Relaxed structures: Fm-3m Ag(111) on I4/mcm CsN3(100)

14 cells of Ag(111) on 2 of CsN3(100), with [1-43] along [011]; the film is strained by +4.2% and −1.6% in the plane and −0.8% along its normal. The learned potential PET-MAD placed the film on the substrate, for up to three pairs of terminations. DFT then relaxed up to 6 Å on each side of the interface, with the rest of the substrate held and the rest of the film rigid, and the same atoms of each slab alone.

The interface (Ag70Cs24N72), relaxed in r2SCAN+rVV10:
166
Lattice="6.4965 7.9768 0 -6.4965 7.9768 0 0 0 43.2" pbc="T T F"
N -0.908 3.95 6.902
N -5.591 7.937 6.877
N 0.905 7.937 6.877
N -0.908 11.926 6.902
Cs -3.235 5.966 7.505
Cs 3.262 5.966 7.505
Cs -3.258 9.949 7.505
Cs 3.238 9.949 7.505
N 0.013 3.966 7.621
N -0.004 7.958 7.611
N 0.013 11.942 7.621
N -0.004 15.935 7.611
N 0.946 3.984 8.348
N 0.946 11.961 8.348
N -0.925 7.98 8.354
N 5.571 7.979 8.354
N -2.45 3.973 9.914
N -4.047 7.955 9.915
N 2.45 7.955 9.915
N -2.45 11.95 9.914
Cs 0 1.989 10.757
N 3.229 3.981 10.759
Cs -0.004 5.977 10.754
N -3.228 7.966 10.759
N 3.268 7.966 10.759
Cs 0 9.966 10.757
N 3.229 11.957 10.759
Cs -0.004 13.954 10.754
N 2.411 3.988 11.604
N -2.411 7.977 11.604
N 4.085 7.977 11.604
N 2.411 11.965 11.604
N -0.837 3.988 13.178
N -5.659 7.977 13.178
N 0.837 7.977 13.178
N -0.837 11.965 13.178
N 0 0 14.015
N 0 3.988 14.015
Cs -3.248 5.983 14.015
Cs 3.248 5.983 14.015
N 0 7.977 14.015
Cs -3.248 9.971 14.015
Cs 3.248 9.971 14.015
N 0 11.965 14.015
N 0.837 3.988 14.852
N -0.837 7.977 14.852
N 5.659 7.977 14.852
N 0.837 11.965 14.852
N -2.411 3.988 16.426
N -4.085 7.977 16.426
N 2.411 7.977 16.426
N -2.411 11.965 16.426
Cs 0 1.994 17.264
N -3.248 3.988 17.264
N 3.248 3.988 17.264
Cs 0 5.983 17.264
N -3.248 7.977 17.264
N 3.248 7.977 17.264
Cs 0 9.971 17.264
Cs 0 13.959 17.264
N 2.411 3.988 18.101
N -2.411 7.977 18.101
N 4.085 7.977 18.101
N 2.411 11.965 18.101
N -0.837 3.988 19.675
N -5.659 7.977 19.675
N 0.837 7.977 19.675
N -0.837 11.965 19.675
N 0.008 3.97 20.494
Cs -3.237 5.999 20.538
Cs 3.239 5.971 20.537
N -0.008 7.998 20.494
Cs 3.247 9.974 20.514
N 0.007 11.991 20.495
N -0.006 15.932 20.496
Cs -3.25 9.973 20.568
N 0.852 3.952 21.316
N 5.646 7.935 21.319
N -0.853 8.018 21.315
N 0.851 12.016 21.318
N -2.351 3.993 22.924
N 2.352 7.983 22.924
N -4.077 7.96 23.093
N -2.423 11.994 23.092
Cs 0.004 5.984 23.649
Cs -0.026 1.952 23.681
N 3.211 8.037 23.73
Cs 0.019 10.019 23.676
N 3.284 11.909 23.727
Cs 0.001 13.962 23.721
N 3.128 3.985 23.797
N -3.129 7.983 23.795
N 2.179 3.953 24.489
N -2.177 8.007 24.484
N 4.069 8.091 24.534
N 2.424 11.849 24.529
Ag 1.66 4.005 26.972
Ag -1.661 7.968 26.966
Ag 3.494 8.541 26.958
Ag 3.004 11.41 26.96
Ag -0.692 2.31 27.117
Ag -1.153 5.121 27.084
Ag 3.982 5.702 27.075
Ag -3.984 6.279 27.074
Ag 1.15 6.861 27.086
Ag -4.428 9.125 27.077
Ag 0.676 9.678 27.114
Ag -2.067 10.826 27.074
Ag 0.19 12.535 27.113
Ag -0.193 15.396 27.117
Ag -2.288 6.4 29.346
Ag 2.827 6.97 29.348
Ag -2.736 9.231 29.346
Ag 2.38 9.796 29.324
Ag 0.977 2.41 29.367
Ag -1.853 3.553 29.358
Ag 3.272 4.111 29.35
Ag 0.52 5.23 29.353
Ag -5.054 7.529 29.396
Ag 0.007 8.087 29.362
Ag 5.119 8.677 29.359
Ag -0.428 10.947 29.394
Ag 1.908 12.635 29.354
Ag -0.897 13.806 29.394
Ag 0.321 0.82 31.672
Ag -0.143 3.669 31.672
Ag -2.928 4.809 31.672
Ag 2.177 5.378 31.672
Ag -0.607 6.518 31.672
Ag 4.497 7.088 31.672
Ag -3.392 7.657 31.672
Ag 1.713 8.227 31.672
Ag -1.071 9.367 31.672
Ag 4.033 9.936 31.672
Ag -3.856 10.506 31.672
Ag 1.249 11.076 31.672
Ag -1.535 12.216 31.672
Ag 0.785 13.925 31.672
Ag -0.788 2.082 33.983
Ag 1.532 3.791 33.983
Ag -1.252 4.93 33.983
Ag 3.852 5.5 33.983
Ag -4.036 6.07 33.983
Ag 1.068 6.64 33.983
Ag -1.716 7.779 33.983
Ag 3.388 8.349 33.983
Ag -4.5 8.919 33.983
Ag 0.604 9.489 33.983
Ag -2.18 10.628 33.983
Ag 2.924 11.198 33.983
Ag 0.14 12.337 33.983
Ag -0.324 15.186 33.983
Ag 0.889 2.21 36.312
Ag -1.895 3.35 36.312
Ag 0.425 5.059 36.312
Ag -2.36 6.199 36.312
Ag 2.745 6.769 36.312
Ag -5.144 7.338 36.312
Ag -0.039 7.908 36.312
Ag 5.065 8.478 36.312
Ag -2.824 9.048 36.312
Ag 2.281 9.617 36.312
Ag -0.503 10.757 36.312
Ag -3.288 11.897 36.312
Ag 1.817 12.466 36.312
Ag -0.968 13.606 36.312

The strained slab of Fm-3m Ag(111) alone (Ag70), relaxed in r2SCAN+rVV10:
70
Lattice="6.4965 7.9768 0 -6.4965 7.9768 0 0 0 22.4" pbc="T T F"
Ag -0.695 2.274 6.588
Ag 1.625 3.984 6.589
Ag -1.159 5.123 6.588
Ag 3.946 5.693 6.589
Ag -3.944 6.263 6.589
Ag 1.161 6.833 6.589
Ag -1.623 7.972 6.589
Ag 3.481 8.542 6.588
Ag -4.407 9.112 6.588
Ag 0.697 9.681 6.589
Ag -2.087 10.821 6.589
Ag 3.017 11.391 6.589
Ag 0.233 12.53 6.589
Ag -0.231 15.379 6.589
Ag 0.971 2.393 8.895
Ag -1.812 3.533 8.895
Ag 3.292 4.103 8.895
Ag 0.507 5.242 8.895
Ag -2.276 6.382 8.895
Ag 2.828 6.952 8.895
Ag -5.061 7.521 8.895
Ag 0.044 8.091 8.896
Ag 5.148 8.661 8.895
Ag -2.741 9.231 8.895
Ag 2.364 9.8 8.895
Ag -0.421 10.94 8.895
Ag 1.899 12.65 8.895
Ag -0.885 13.789 8.895
Ag 0.327 0.808 11.205
Ag -0.137 3.657 11.205
Ag -2.921 4.797 11.205
Ag 2.183 5.367 11.205
Ag -0.601 6.506 11.205
Ag 4.504 7.076 11.205
Ag -3.385 7.646 11.205
Ag 1.719 8.215 11.205
Ag -1.065 9.355 11.205
Ag 4.04 9.925 11.205
Ag -3.849 10.495 11.205
Ag 1.255 11.064 11.205
Ag -1.529 12.204 11.205
Ag 0.791 13.913 11.205
Ag -0.781 2.07 13.517
Ag 1.539 3.779 13.517
Ag -1.245 4.919 13.517
Ag 3.859 5.489 13.517
Ag -4.029 6.058 13.517
Ag 1.075 6.628 13.517
Ag -1.709 7.768 13.517
Ag 3.395 8.337 13.517
Ag -4.494 8.907 13.517
Ag 0.611 9.477 13.517
Ag -2.173 10.616 13.517
Ag 2.931 11.186 13.517
Ag 0.147 12.326 13.517
Ag -0.317 15.175 13.517
Ag 0.895 2.199 15.845
Ag -1.889 3.338 15.845
Ag 0.431 5.048 15.845
Ag -2.353 6.187 15.845
Ag 2.751 6.757 15.845
Ag -5.137 7.327 15.845
Ag -0.033 7.896 15.845
Ag 5.072 8.466 15.845
Ag -2.817 9.036 15.845
Ag 2.287 9.606 15.845
Ag -0.497 10.745 15.845
Ag -3.281 11.885 15.845
Ag 1.823 12.455 15.845
Ag -0.961 13.594 15.845
